Relaxed surfaces of SbS (C2/c)

Miller indices refer to the conventional cell with roughly a = 11.6 Å, b = 11.4 Å, c = 7.6 Å, beta = 112.0°. A slab's termination, or an adsorbate's site, needn't be the most stable one. Unless it was free, the lattice is the bulk crystal's, which may come from another functional.

A (11-1) slab (16 S and 16 Sb atoms), relaxed in r2SCAN+rVV10:
32
Lattice="8.1126 0 0 -1.9331 9.3616 0 0 0 24.0995" pbc="T T F"
Sb 1.007 6.595 7.136
S 3.37 4.022 7.164
S 6.848 3.979 7.153
Sb 3.625 1.573 7.32
Sb 6.571 1.566 7.341
S -0.784 8 8.021
S 2.843 7.954 8.008
Sb 5.112 5.026 8.639
Sb 1.042 4.53 9.203
S 3.27 1.595 9.749
S 6.884 1.458 9.754
Sb -0.457 7.978 10.436
Sb 2.477 8.091 10.468
S 2.814 5.61 10.642
Sb 5.141 2.899 10.666
S -0.676 5.555 10.725
Sb 0.96 1.16 13.433
S 4.843 7.865 13.375
S 1.353 7.81 13.458
Sb 1.691 5.33 13.632
Sb 4.624 5.442 13.664
S 7.329 2.601 14.346
S 2.83 2.464 14.351
Sb 3.126 8.89 14.896
Sb -0.945 8.394 15.461
S 4.951 5.42 16.078
S 1.324 5.466 16.091
Sb -0.47 2.493 16.758
Sb 2.475 2.486 16.779
S 2.731 0.037 16.936
S 7.365 0.08 16.946
Sb 3.161 6.825 16.963

A (110) slab (16 S and 16 Sb atoms), relaxed in r2SCAN+rVV10:
32
Lattice="7.6297 0 0 2.1397 7.8254 0 0 0 28.5822" pbc="T T F"
S 4.759 4.165 7.067
S 5.616 7.694 7.113
Sb 3.798 6.248 7.841
Sb 6.895 3.977 8.232
Sb 7.553 6.87 8.304
Sb 3.162 2.223 9.991
S 0.982 0.995 10.138
S 1.9 4.392 10.135
S 5.811 3.916 10.447
S 6.706 7.282 10.563
Sb 4.508 6.085 10.681
Sb 7.679 1.517 12.343
Sb 8.299 4.395 12.32
Sb 3.834 2.08 12.866
S 2.861 4.233 13.52
S 1.967 0.704 13.62
S 7.802 7.121 14.962
S 6.909 3.593 15.062
Sb 5.935 5.745 15.717
Sb 2.09 6.309 16.239
Sb 1.47 3.431 16.262
Sb 5.261 1.74 17.901
S 3.064 0.543 18.019
S 3.959 3.909 18.135
S 7.869 3.433 18.448
S 8.788 6.831 18.445
Sb 6.607 5.602 18.591
Sb 2.216 0.955 20.278
Sb 2.875 3.848 20.35
Sb 5.972 1.577 20.741
S 4.153 0.131 21.469
S 5.01 3.66 21.516

A (021) slab (24 S and 24 Sb atoms), relaxed in r2SCAN+rVV10:
48
Lattice="9.5591 0 0 -3.5366 10.973 0 0 0 28.3393" pbc="T T F"
S 5.98 5.617 7.065
Sb -1.773 7.229 7.135
Sb 3.635 8.542 8.252
S 1.194 8.787 8.273
Sb 0.149 5.632 8.693
S 8.3 3.661 9.043
S -2.666 8.529 9
Sb 6.04 4.527 9.241
Sb 4.264 10.9 9.924
S 3.576 6.885 10.068
S 5.484 0.647 10.191
Sb 0.584 9.549 10.547
S -0.439 6.581 10.887
Sb 6.612 6.909 10.859
S 1.621 1.208 11.706
Sb 3.385 2.894 11.765
Sb 2.662 8.071 12.018
S 4.418 9.759 12.072
Sb -0.581 4.046 12.824
S 6.474 4.317 12.783
Sb 5.404 1.406 13.295
S 2.458 4.174 13.638
S 0.496 10.328 13.708
Sb 1.717 0.133 13.89
Sb -0.077 6.452 14.45
S 7.167 7.23 14.631
S 8.741 2.411 14.701
Sb 5.795 5.179 15.044
Sb 2.221 2.539 15.515
S 4.726 2.268 15.556
S 3.245 7.799 16.268
Sb 5.001 9.487 16.321
Sb 7.815 3.691 16.575
S 0.019 5.377 16.633
S 2.08 0.005 17.453
Sb 1.052 10.649 17.481
Sb -2.48 8.009 17.792
S 5.716 5.938 18.148
S 4.087 10.673 18.271
Sb 3.399 6.659 18.415
Sb 5.159 2.058 19.098
S 2.9 2.924 19.296
S 0.769 9.029 19.34
Sb 1.491 0.953 19.646
S 6.469 8.771 20.067
Sb 4.028 9.016 20.087
Sb -0.123 10.33 21.204
S 5.219 0.968 21.274

A (131) slab (32 S and 32 Sb atoms), relaxed in r2SCAN+rVV10:
64
Lattice="9.5591 0 0 0.8453 15.991 0 0 0 29.5138" pbc="T T F"
S 0.803 12.376 7.05
Sb 2.6 13.898 7.612
S 3.143 9.922 8.332
Sb 4.534 11.911 8.606
Sb 0.884 10.671 8.785
Sb 8.021 14.783 9.067
S 5.58 15.02 9.161
S 1.705 14.555 9.789
S 5.931 6.654 10.193
S 7.958 12.661 10.307
Sb 7.745 8.195 10.623
S 3.938 12.138 10.986
Sb 1.427 12.44 11.057
Sb 7.809 0.541 11.363
S 8.297 4.264 11.518
Sb 4.97 15.067 11.557
Sb 9.71 6.254 11.688
S 5.492 1.156 11.831
Sb 6.045 5.031 12.003
Sb 3.815 9.134 12.046
S 1.321 9.347 12.075
Sb 7.044 13.213 12.521
S 6.928 8.978 12.792
S 8.801 14.805 13.077
S 1.611 1.233 13.417
S 3.619 7.03 13.39
Sb 3.36 2.842 13.97
S 9.155 6.587 14.061
Sb 6.642 6.923 14.17
Sb 4.315 10.959 14.312
Sb 0.64 9.546 14.478
S 1.991 11.633 14.698
S 4.877 14.899 14.816
Sb 5.383 0.995 15.036
Sb 2.553 15.573 15.202
Sb 8.94 3.618 15.344
S 6.427 3.954 15.453
Sb 2.663 7.698 15.544
S 2.403 3.51 16.124
S 4.412 9.308 16.097
S 7.626 11.726 16.437
S 8.653 1.563 16.722
Sb 9.383 13.319 16.992
S 4.702 1.193 17.439
Sb 2.208 1.406 17.467
Sb 9.537 5.509 17.511
S 0.53 9.384 17.683
Sb 5.872 4.287 17.825
S 7.285 6.276 17.996
Sb 1.898 11.464 17.956
Sb 7.773 10 18.15
Sb 5.441 14.091 18.457
S 2.93 14.393 18.528
Sb 7.837 2.345 18.891
S 8.469 13.871 19.207
S 9.651 3.886 19.321
S 5.163 11.977 19.725
S 1.287 11.512 20.353
Sb 8.406 11.749 20.447
Sb 5.984 15.86 20.729
Sb 2.334 14.62 20.907
S 2.879 0.618 21.182
Sb 4.268 12.634 21.902
S 6.064 14.156 22.463

A (310) slab (32 S and 32 Sb atoms), relaxed in r2SCAN+rVV10:
64
Lattice="7.6297 0 0 2.1397 17.9422 0 0 0 30.2399" pbc="T T F"
S 4.712 6.892 7.03
Sb 6.839 6.198 7.996
S 0.892 2.563 8.412
Sb 3.758 8.428 8.637
S 5.583 10.04 8.595
Sb 3.014 3.705 8.778
Sb 7.513 8.781 9.316
S 1.94 5.659 9.818
S 5.768 5.186 9.965
S 6.847 13.98 10.444
Sb 7.59 2.228 10.62
Sb 4.482 7.03 11.108
Sb 3.746 2.376 11.336
Sb 8.987 13.277 11.384
S 1.825 0.901 11.486
S 6.662 8.182 11.532
Sb 0.681 4.802 11.824
S 3.083 9.776 11.805
S 7.76 17.119 12.012
Sb 5.908 15.523 12.057
Sb 5.266 10.932 12.208
Sb 2.063 15.829 12.72
S 2.87 4.116 12.817
S 4.02 12.825 13.295
S 7.923 12.258 13.361
S 6.934 2.916 13.974
Sb 2.156 9.271 14.014
Sb 6.627 14.102 14.523
Sb 5.941 9.536 14.723
S 4.071 7.975 14.805
S 8.823 15.246 14.934
Sb 1.49 2.227 14.983
Sb 2.789 11.864 15.257
S 5.226 16.787 15.306
S 7.838 6.116 15.435
Sb 5.968 4.555 15.517
Sb 7.422 17.931 15.717
Sb 2.123 4.82 16.226
S 4.975 11.175 16.266
S 0.26 1.266 16.945
S 3.987 1.833 16.879
S 1.41 9.974 17.423
Sb 4.356 16.203 17.52
Sb 6.643 3.159 18.032
S 6.289 14.914 18.228
Sb 8.14 16.509 18.183
S 1.197 4.315 18.435
Sb 3.598 9.289 18.416
S 5.247 5.909 18.708
S 2.454 13.19 18.754
Sb 2.923 0.814 18.856
Sb 8.163 11.715 18.904
Sb 7.427 7.061 19.132
Sb 4.319 11.862 19.62
S 5.062 0.111 19.796
S 6.141 8.904 20.275
S 2.339 8.431 20.422
Sb 4.396 5.309 20.924
Sb 1.266 10.385 21.462
S 6.326 4.05 21.645
Sb 8.151 5.663 21.603
S 3.387 11.528 21.828
Sb 5.07 7.892 22.244
S 7.197 7.199 23.21

A (33-1) slab (32 S and 32 Sb atoms), relaxed in r2SCAN+rVV10:
64
Lattice="8.1126 0 0 2.1549 21.3608 0 0 0 27.7177" pbc="T T F"
S 7.353 5.623 7.006
S 2.859 5.664 6.97
Sb 1.078 4.028 7.184
S 3.422 2.069 8.801
Sb 7.669 7.163 8.842
Sb 2.517 7.251 8.781
S 6.908 2.034 8.859
Sb 5.161 3.758 9.357
S 5.363 12.683 9.751
S 8.981 12.751 9.758
Sb 7.21 11.101 9.892
Sb 1.083 3.757 10.094
Sb 3.661 0.215 10.404
Sb 6.605 0.224 10.461
S 2.838 5.541 10.522
S 7.487 5.509 10.637
S 4.906 8.946 11.448
S 1.384 8.938 11.478
Sb 5.656 14.132 11.664
Sb 8.619 14.232 11.657
Sb 3.151 10.64 11.987
S 3.29 1.7 12.325
Sb 5.151 3.3 12.279
S 6.896 1.608 12.445
S 3.299 19.645 12.669
S 6.93 19.6 12.72
Sb 7.196 10.69 12.795
Sb 5.089 17.997 12.821
Sb 1.7 7.052 13.089
Sb 4.637 7.148 13.092
S 8.934 12.444 13.315
S 5.45 12.389 13.365
S 2.806 15.822 14.353
S 7.434 15.767 14.403
Sb 3.618 21.062 14.626
Sb 6.555 21.159 14.629
Sb 3.166 10.213 14.897
Sb 9.172 17.521 14.923
S 1.325 8.611 14.997
S 4.956 8.566 15.049
S 7.317 5.242 15.273
Sb 0.949 3.55 15.439
S 2.81 5.15 15.393
Sb 5.104 17.571 15.73
Sb 7.749 13.979 16.06
Sb 2.599 14.079 16.053
S 6.871 19.273 16.24
S 3.349 19.265 16.27
S 6.726 1.341 17.081
S 3.262 1.31 17.195
Sb 2.44 6.636 17.313
Sb 7.608 6.626 17.257
Sb 5.018 3.093 17.624
Sb 9.158 17.11 17.825
S 2.892 15.528 17.967
S 7.386 15.46 17.959
Sb 0.939 3.092 18.361
S 2.679 4.781 18.916
S 7.305 4.816 18.858
Sb 5.738 20.96 18.937
Sb 8.699 21.048 18.876
Sb 5.022 2.822 20.533
S 3.242 1.186 20.748
S 6.86 1.227 20.711

A (132) slab (40 S and 40 Sb atoms), relaxed in r2SCAN+rVV10:
80
Lattice="12.5171 0 0 -3.2438 15.6732 0 0 0 27.7756" pbc="T T F"
Sb 0.852 14.132 7.148
Sb 4.439 9.697 7.276
S -1.425 14.943 7.26
S 3.587 11.906 7.798
Sb 0.343 11.353 8.005
S -2.066 11.568 8.398
S 3.076 8.468 8.853
Sb 6.908 9.912 8.936
Sb -2.378 13.834 9.206
S 1.548 15.007 9.314
Sb 3.217 2.354 9.391
Sb -0.577 6.586 9.54
S 9.655 7.364 9.808
S 6.425 12.151 9.77
S 2.276 4.515 10.064
Sb 3.965 12.204 10.244
Sb 11.522 3.779 10.355
S 0.876 11.729 10.376
S 9.123 3.939 10.818
S 1.763 1.125 10.943
S 6.057 8.715 10.861
Sb 3.709 9.36 11.024
Sb -0.028 14.021 10.959
Sb 5.622 2.451 11.113
Sb 8.79 6.159 11.744
S 0.21 7.376 11.718
Sb -1.371 10.137 11.87
Sb 7.464 14.619 12.042
S 5.17 4.654 12.056
S 5.14 15.334 12.207
Sb 2.718 4.739 12.485
S -2.33 12.371 12.499
S -0.398 4.068 12.72
Sb 7.163 11.795 12.819
S 4.727 1.174 12.985
Sb 2.408 1.895 13.189
S 4.707 11.891 13.333
Sb -1.304 6.333 13.408
S 9.636 9.034 13.545
Sb 1 10.351 13.621
Sb 4.281 14.155 14.154
S 8.162 15.472 14.231
Sb 9.829 2.5 14.367
S 0.574 12.615 14.442
Sb 6.117 6.938 14.587
S 3.798 7.659 14.791
Sb -1.882 12.712 14.956
S 8.923 4.765 15.055
Sb 5.807 4.094 15.291
S 7.611 12.135 15.276
S 0.142 9.172 15.568
S 3.355 4.179 15.719
Sb 10.334 9.887 15.734
Sb 6.652 14.369 15.906
Sb -0.265 2.674 16.032
S 8.315 1.457 16.057
Sb 2.903 6.382 16.663
S 6.762 7.708 16.833
Sb 5.309 10.485 16.817
Sb 1.572 15.146 16.752
S 2.468 0.118 16.914
S -0.598 4.894 16.957
Sb 9.52 5.054 17.421
S 4.405 12.777 17.4
Sb 1.316 12.302 17.531
S 6.249 4.317 17.712
S 11.387 1.469 17.967
S -1.144 12.355 18.006
Sb 9.102 2.247 18.235
Sb 5.308 6.478 18.384
S 3.733 9.499 18.461
Sb 7.659 10.672 18.569
Sb -1.627 14.594 18.84
S 5.449 0.365 18.922
S 7.348 12.939 19.377
Sb 4.938 13.153 19.771
S 1.695 12.6 19.978
S 6.706 9.563 20.515
Sb 0.842 14.809 20.5
Sb 4.429 10.374 20.628

A (22-1) slab (24 S and 24 Sb atoms), relaxed in r2SCAN+rVV10:
48
Lattice="8.1126 0 0 4.1672 14.758 0 0 0 26.9098" pbc="T T F"
Sb 9.186 5.037 7.03
S 2.849 6.687 7.142
S 7.346 6.633 7.162
S 3.413 2.785 8.238
S 6.903 2.754 8.281
Sb 5.149 4.338 9.108
Sb 2.502 7.887 9.23
Sb 7.655 7.782 9.266
Sb 3.669 0.652 9.444
Sb 6.613 0.665 9.504
Sb 9.186 4.2 9.83
S 2.824 5.869 10.6
S 7.47 5.808 10.7
Sb 7.133 11.418 11.104
S 8.976 13.012 11.32
S 5.343 13.068 11.281
S 3.295 1.726 11.62
S 6.904 1.644 11.716
Sb 5.143 3.319 11.886
S 4.859 9.016 12.16
S 9.459 9.008 12.2
Sb 3.113 10.578 13.051
Sb 9.781 6.843 13.411
Sb 4.604 6.936 13.428
Sb 5.663 14.067 13.481
Sb 8.599 14.16 13.499
Sb 7.155 10.424 13.859
S 8.922 11.994 14.71
S 5.408 11.986 14.75
Sb 0.958 2.926 15.024
S 7.309 4.601 15.193
S 2.805 4.519 15.29
S 4.924 7.935 15.628
S 9.404 7.991 15.589
Sb 3.134 9.585 15.806
S 6.743 0.437 16.21
S 3.277 0.376 16.309
Sb 5.027 2.044 17.08
Sb 7.6 5.579 17.405
Sb 2.432 5.593 17.466
Sb 10.725 13.221 17.644
Sb 7.766 13.116 17.68
Sb 0.951 1.907 17.802
S 7.31 3.491 18.629
S 2.687 3.46 18.672
S 11.034 14.369 19.748
S 7.418 14.316 19.768
Sb 5.027 1.208 19.88

A (311) slab (40 S and 40 Sb atoms), relaxed in r2SCAN+rVV10:
80
Lattice="12.5171 0 0 -0.7483 13.7112 0 0 0 29.7275" pbc="T T F"
Sb 2.802 11.222 7.29
S 5.214 11.19 7.453
S 6.46 5.433 7.668
Sb 4.902 7.306 7.82
S 2.379 9.364 8.788
Sb 2.591 5.795 8.869
S 3.616 3.595 8.952
Sb 2.329 13.399 9.273
Sb 5.94 4.017 9.562
Sb 9.152 7.559 9.823
Sb 5.669 11.562 9.811
S 5.396 0.071 9.864
S 5.795 8.036 9.989
S 11.556 7.376 10.192
S 12.404 1.413 10.467
Sb 10.869 3.315 10.528
Sb 3.453 9.996 10.935
S 1.824 11.887 11.121
S 2.99 6.338 11.224
S 8.624 5.648 11.276
Sb 8.522 1.861 11.647
Sb 5.459 6.105 11.568
S 8.779 13.369 11.759
Sb 8.569 9.636 11.871
Sb 11.856 0.051 12.401
Sb 2.365 3.565 12.51
Sb 11.873 7.762 12.563
S 10.851 9.981 12.616
S 11.741 4.101 12.69
S 4.827 3.306 12.841
S 5.128 11.422 13.304
Sb 3.502 13.324 13.404
Sb 9.556 6.211 13.545
S 7.935 8.105 13.671
S 8.929 2.468 13.981
S 1.978 1.648 14.11
Sb 11.399 2.214 14.339
Sb 1.931 5.67 14.544
Sb 1.233 11.826 14.522
S 2.23 9.595 14.558
Sb 5.254 3.812 15.205
S 4.258 6.043 15.169
Sb 4.556 9.968 15.184
Sb 7.605 13.424 15.388
S 5.257 0.279 15.618
S 10.076 13.17 15.746
S 11.069 7.533 16.056
Sb 9.448 9.427 16.183
Sb 2.986 2.314 16.324
S 1.36 4.216 16.423
S 1.66 12.332 16.886
S 7.264 11.537 17.038
S 8.154 5.657 17.112
Sb 7.132 7.876 17.165
Sb 4.123 12.073 17.217
Sb 7.897 1.876 17.326
Sb 10.436 6.002 17.856
S 10.226 2.269 17.969
Sb 11.231 0.066 18.08
Sb 1.029 9.533 18.16
S 3.497 9.3 18.504
S 10.38 9.99 18.452
S 4.664 3.751 18.607
Sb 3.035 5.642 18.792
Sb 8.136 12.323 19.199
S 7.349 0.514 19.261
S 7.449 8.262 19.536
S 0.692 7.602 19.739
S 1.839 1.856 19.864
Sb 0.819 4.076 19.917
Sb 9.853 8.079 19.905
Sb 0.548 11.621 20.166
Sb 4.158 2.239 20.454
S 2.872 12.043 20.775
S 4.109 6.274 20.939
Sb 3.896 9.844 20.858
Sb 1.585 8.332 21.907
S 0.028 10.205 22.06
S 1.274 4.449 22.275
Sb 3.686 4.417 22.438

A (100) slab (24 S and 24 Sb atoms), relaxed in r2SCAN+rVV10:
48
Lattice="7.6297 0 0 0 11.4168 0 0 0 29.6779" pbc="T T F"
S 0.918 3.444 7.086
S 4.733 7.973 7.086
Sb 3.05 4.404 7.775
Sb 6.865 7.013 7.775
Sb 7.611 2.455 9.086
Sb 3.796 8.962 9.086
S 5.801 5.459 9.358
S 1.986 5.958 9.358
S 1.835 0.917 9.513
S 5.65 10.5 9.513
Sb 3.765 2.355 9.813
Sb 7.58 9.062 9.813
Sb 0.71 4.542 11.008
Sb 4.525 6.875 11.008
S 2.896 3.576 11.751
S 6.711 7.841 11.751
S 6.92 2.144 12.5
S 3.105 9.273 12.5
Sb 1.488 1.185 13.242
Sb 5.303 10.232 13.242
Sb 5.968 3.271 14.455
Sb 2.153 8.146 14.455
S 4.047 0.31 14.839
S 0.232 4.762 14.839
S 4.047 6.654 14.839
S 0.232 11.107 14.839
Sb 2.127 3.271 15.223
Sb 5.941 8.146 15.223
Sb 6.606 1.185 16.435
Sb 2.791 10.232 16.435
S 1.174 2.144 17.178
S 4.989 9.273 17.178
S 5.198 3.576 17.927
S 1.384 7.841 17.927
Sb 7.384 4.542 18.67
Sb 3.569 6.875 18.67
Sb 4.329 2.355 19.865
Sb 0.515 9.062 19.865
S 6.259 0.917 20.165
S 2.444 10.5 20.165
S 2.293 5.459 20.319
S 6.108 5.958 20.319
Sb 0.483 2.455 20.592
Sb 4.298 8.962 20.592
Sb 5.044 4.404 21.903
Sb 1.229 7.013 21.903
S 7.176 3.444 22.592
S 3.361 7.973 22.592

A (13-1) slab (32 S and 32 Sb atoms), relaxed in r2SCAN+rVV10:
64
Lattice="11.2172 0 0 -2.1903 12.3239 0 0 0 30.0283" pbc="T T F"
S 8.831 7.037 7.585
Sb -0.587 8.543 8.161
S 3.336 8.272 8.529
S 6.838 9.789 8.533
Sb 3.492 10.701 8.686
Sb 8.988 10.842 9.003
Sb 7.061 7.442 9.233
S 1.305 11.038 9.73
S 6.234 1.432 10.359
S -0.337 7.54 10.394
Sb 3.106 7.529 10.829
Sb 5.14 10.87 11.081
Sb 8.114 2.747 11.252
S 8.933 10.398 11.393
Sb 8.776 7.976 11.579
S 5.24 8.432 11.628
S 0.699 1.922 11.706
S 4.311 3.979 11.742
Sb 1.356 9.685 11.798
Sb 0.947 4.333 11.996
Sb 4.442 1.482 12.08
Sb 6.457 4.865 12.449
S 3.283 11.021 12.757
S 9.981 4.671 13.069
S 8.28 1.318 13.251
Sb 0.499 1.031 13.964
S 1.63 7.284 13.956
Sb 2.552 4.377 14.448
Sb 6.148 1.595 14.456
S 6.394 4.01 14.727
S 2.642 1.89 14.777
Sb 9.97 3.153 15.033
Sb 3.526 8.588 14.995
S 7.103 7.732 15.301
S -0.363 9.852 15.251
Sb -0.274 7.364 15.58
Sb 7.348 10.147 15.573
S 0.649 4.458 16.072
Sb 1.78 10.711 16.064
S 5.216 10.423 16.777
S 3.515 7.07 16.959
S 10.214 0.721 17.271
Sb 7.039 6.876 17.58
Sb 9.054 10.26 17.949
Sb 1.332 7.409 18.032
Sb 0.923 2.056 18.23
S 9.186 7.762 18.286
S 1.58 9.819 18.322
S 8.256 3.31 18.401
Sb 4.72 3.766 18.449
S 4.563 1.344 18.635
Sb 5.382 8.994 18.776
Sb 8.356 0.871 18.947
Sb 10.391 4.212 19.199
S 2.616 4.201 19.634
S 7.262 10.31 19.669
S 0.974 0.704 20.298
Sb 6.435 4.299 20.795
Sb 4.508 0.9 21.026
Sb 10.004 1.04 21.342
S 6.658 1.952 21.495
S 10.161 3.469 21.499
Sb 2.865 3.198 21.867
S 4.665 4.705 22.443

A (13-1) slab (48 S and 48 Sb atoms), relaxed in r2SCAN+rVV10:
96
Lattice="11.2172 0 0 -2.1903 12.3239 0 0 0 36.7737" pbc="T T F"
S 8.724 7.337 7.265
Sb -0.692 8.789 7.983
S 3.203 8.395 8.378
S 6.725 9.977 8.47
Sb 3.359 10.812 8.66
Sb 6.955 7.575 8.935
Sb 8.872 10.986 9.045
S 1.181 11.089 9.738
S -0.436 7.57 10.105
S 6.162 1.492 10.377
Sb 2.988 7.525 10.637
Sb 5.023 10.847 11.054
Sb 8.035 2.794 11.304
Sb 8.674 7.877 11.319
S 8.805 10.308 11.38
S 5.125 8.391 11.468
S 0.63 2.013 11.681
Sb 1.245 9.619 11.732
S 4.232 4.001 11.832
Sb 4.366 1.498 12.092
Sb 0.845 4.413 12.075
Sb 6.38 4.879 12.567
S 3.15 10.951 12.725
S 9.897 4.69 13.189
S 8.215 1.308 13.257
Sb 0.436 1.041 13.906
S 1.748 7.306 13.903
Sb 6.084 1.535 14.468
Sb 2.519 4.347 14.481
S 2.584 1.855 14.758
S 6.311 3.944 14.815
Sb 3.653 8.636 14.898
Sb 9.935 3.1 15.112
S 7.329 7.872 15.054
S -0.211 9.88 15.263
Sb 7.528 10.278 15.42
Sb -0.152 7.382 15.555
S 0.614 4.419 16.135
Sb 1.943 10.715 16.09
S 5.39 10.556 16.591
S 3.675 7.058 16.842
S 10.61 0.857 17.271
Sb 7.152 6.91 17.292
Sb 9.234 10.256 17.816
Sb 1.518 7.355 17.977
S 9.301 7.754 18.113
Sb 1.303 2.2 18.241
S 1.742 9.761 18.33
S 5.006 1.398 18.444
Sb 5.445 8.959 18.533
S 8.664 3.405 18.661
Sb 5.23 3.804 18.797
Sb 8.731 0.903 18.958
Sb -0.404 4.249 19.482
S 7.355 10.302 19.502
S 3.073 4.101 19.932
S 1.358 0.603 20.183
S 6.134 6.74 20.639
Sb 4.805 0.444 20.684
Sb 6.9 3.777 21.219
Sb 10.438 0.881 21.353
S 6.959 1.279 21.511
S -0.581 3.287 21.72
Sb 8.03 8.059 21.661
Sb 3.095 2.523 21.875
S 0.437 7.215 21.959
S 4.164 9.304 22.016
Sb 4.229 6.812 22.293
Sb 0.664 9.624 22.306
S 5 3.853 22.871
Sb 6.312 10.118 22.868
S -1.467 9.851 23.516
S 8.068 6.469 23.585
S 3.598 0.208 24.048
Sb 0.368 6.28 24.207
Sb 5.903 6.745 24.699
Sb 2.382 9.661 24.682
S 2.516 7.158 24.942
Sb 5.503 1.54 25.042
S 6.118 9.146 25.093
S 1.623 2.768 25.305
S 9.16 0.851 25.394
Sb 9.292 3.282 25.455
Sb -1.287 8.365 25.47
Sb 1.725 0.312 25.72
Sb 3.76 3.633 26.136
S 0.586 9.667 26.396
S 7.184 3.589 26.669
S 5.567 0.07 27.036
Sb 9.093 0.173 27.729
Sb -0.207 3.584 27.838
Sb 3.389 0.347 28.114
S 0.023 1.182 28.303
S 3.545 2.763 28.395
Sb 7.44 2.37 28.79
S 9.241 3.822 29.509

A (120) slab (40 S and 40 Sb atoms), relaxed in r2SCAN+rVV10:
80
Lattice="7.6297 0 0 0.9289 24.2641 0 0 0 30.2118" pbc="T T F"
S 5.657 4.968 7.082
S 4.838 1.612 8.191
Sb 3.863 3.825 8.262
S 3.731 10.263 8.386
Sb 7.608 4.605 8.468
Sb 5.125 8.344 8.881
Sb 6.985 1.838 9.334
S 4.413 21.877 9.526
S 3.188 6.989 9.568
S 6.768 5.75 10.455
Sb 2.612 10.849 10.471
S 3.554 18.509 10.586
Sb 2.599 20.731 10.674
Sb 6.356 21.462 10.902
S 1.934 2.86 11.02
Sb 4.622 4.613 10.987
S 5.893 2.476 11.456
Sb 2.242 8.111 11.527
Sb 3.195 0.758 11.553
Sb 5.944 9.162 11.599
S 4.747 11.288 11.611
Sb 5.695 18.692 11.745
S 1.952 23.891 12.086
S 2.265 14.275 12.273
S 4.266 7.945 12.872
S 5.519 22.561 12.925
Sb 0.691 3.53 13.089
Sb 3.327 21.464 13.419
S 1.431 10.968 13.528
Sb 8.067 13.202 13.46
S 8.303 19.693 13.455
Sb 4.2 13.976 13.722
S 4.621 19.324 13.869
Sb 0.103 0.8 14.032
Sb 1.939 17.595 14.028
Sb 3.88 1.534 14.323
S 2.885 3.772 14.282
S 7.408 16.471 14.573
S 7.735 6.968 14.731
Sb 3.61 11.271 14.694
S 2.034 0.441 15.48
Sb 7.088 20.402 15.518
S 3.29 15.202 15.639
S 6.885 3.637 15.93
Sb 5.889 5.875 15.889
Sb 2.037 6.609 16.18
Sb 1.129 14.078 16.184
S 6.078 12.349 16.343
Sb 6.499 17.697 16.49
S 1.638 20.705 16.684
Sb 7.372 10.209 16.792
S 2.396 11.98 16.757
Sb 2.632 18.471 16.751
Sb 1.449 3.879 17.123
S 5.179 9.112 17.287
S 6.432 23.728 17.34
S 0.804 17.398 17.939
S 1.117 7.782 18.126
Sb 5.003 12.981 18.467
S 5.952 20.385 18.6
Sb 4.755 22.511 18.613
Sb 6.574 6.651 18.659
Sb 8.456 23.562 18.685
S 3.876 4.933 18.755
Sb 5.148 2.796 19.225
S 0.205 4.549 19.192
Sb 4.343 10.212 19.309
Sb 0.469 10.942 19.538
S 7.144 13.164 19.625
Sb 8.086 20.824 19.74
S 3.002 1.659 19.756
S 6.582 0.42 20.643
S 6.285 9.796 20.686
Sb 2.784 5.571 20.878
Sb 5.573 23.329 21.33
Sb 2.162 2.804 21.744
S 6.967 21.41 21.826
Sb 5.906 3.584 21.95
S 4.931 5.797 22.021
S 4.112 2.441 23.129

A (221) slab (32 S and 32 Sb atoms), relaxed in r2SCAN+rVV10:
64
Lattice="8.1126 0 0 4.0088 18.6312 0 0 0 27.1805" pbc="T T F"
S 6.163 14.068 7.033
S 9.783 14.082 7.012
Sb 5.963 2.268 7.281
Sb 6.478 16.452 7.312
Sb 9.431 16.488 7.259
S 7.835 0.935 8.04
S 4.205 0.824 8.116
Sb 7.994 13.049 8.274
Sb 5.904 4.2 9.55
S 9.746 16.401 9.697
S 6.255 16.454 9.749
Sb 3.943 14.279 10.078
S 3.669 7.215 10.24
S 8.174 7.156 10.32
Sb 3.31 9.634 10.333
Sb 8.462 9.562 10.427
Sb 7.578 0.845 10.455
Sb 4.635 0.601 10.556
Sb 7.965 14.835 10.597
S 4.14 3.044 10.772
S 7.761 3.257 10.789
S 5.712 12.731 10.951
S 10.312 12.703 10.962
Sb 1.918 6.229 11.599
Sb 3.916 16.12 12.385
S 3.653 9.696 12.767
S 8.262 9.73 12.858
Sb 5.983 7.595 13.386
Sb 10.641 12.594 13.448
Sb 5.469 12.741 13.391
S 2.136 0.654 13.502
S 5.779 0.762 13.562
S 10.209 15.04 13.618
Sb 5.346 3.208 13.732
S 5.739 15.148 13.679
Sb 2.406 3.062 13.789
Sb 1.892 8.207 13.795
S 7.726 6.072 14.322
S 4.222 6.106 14.413
Sb 7.967 18.314 14.796
Sb 5.957 9.573 15.581
S 2.163 3.072 16.23
S 5.676 3.099 16.218
S 8.226 12.546 16.391
S 3.735 12.759 16.409
Sb 8.022 0.968 16.583
Sb 11.352 15.201 16.625
Sb 8.409 14.957 16.725
Sb 4.565 6.169 16.847
Sb 7.525 6.241 16.753
S 4.206 8.588 16.941
S 7.814 8.646 16.861
Sb 3.932 1.523 17.103
S 5.629 17.979 17.431
S 10.25 18.033 17.483
Sb 10.084 11.602 17.631
Sb 7.994 2.754 18.906
S 8.152 14.868 19.14
S 3.67 14.979 19.064
Sb 10.025 13.535 19.9
Sb 10.565 17.945 19.921
Sb 5.405 17.982 19.869
S 1.712 1.734 20.147
S 6.205 1.72 20.169
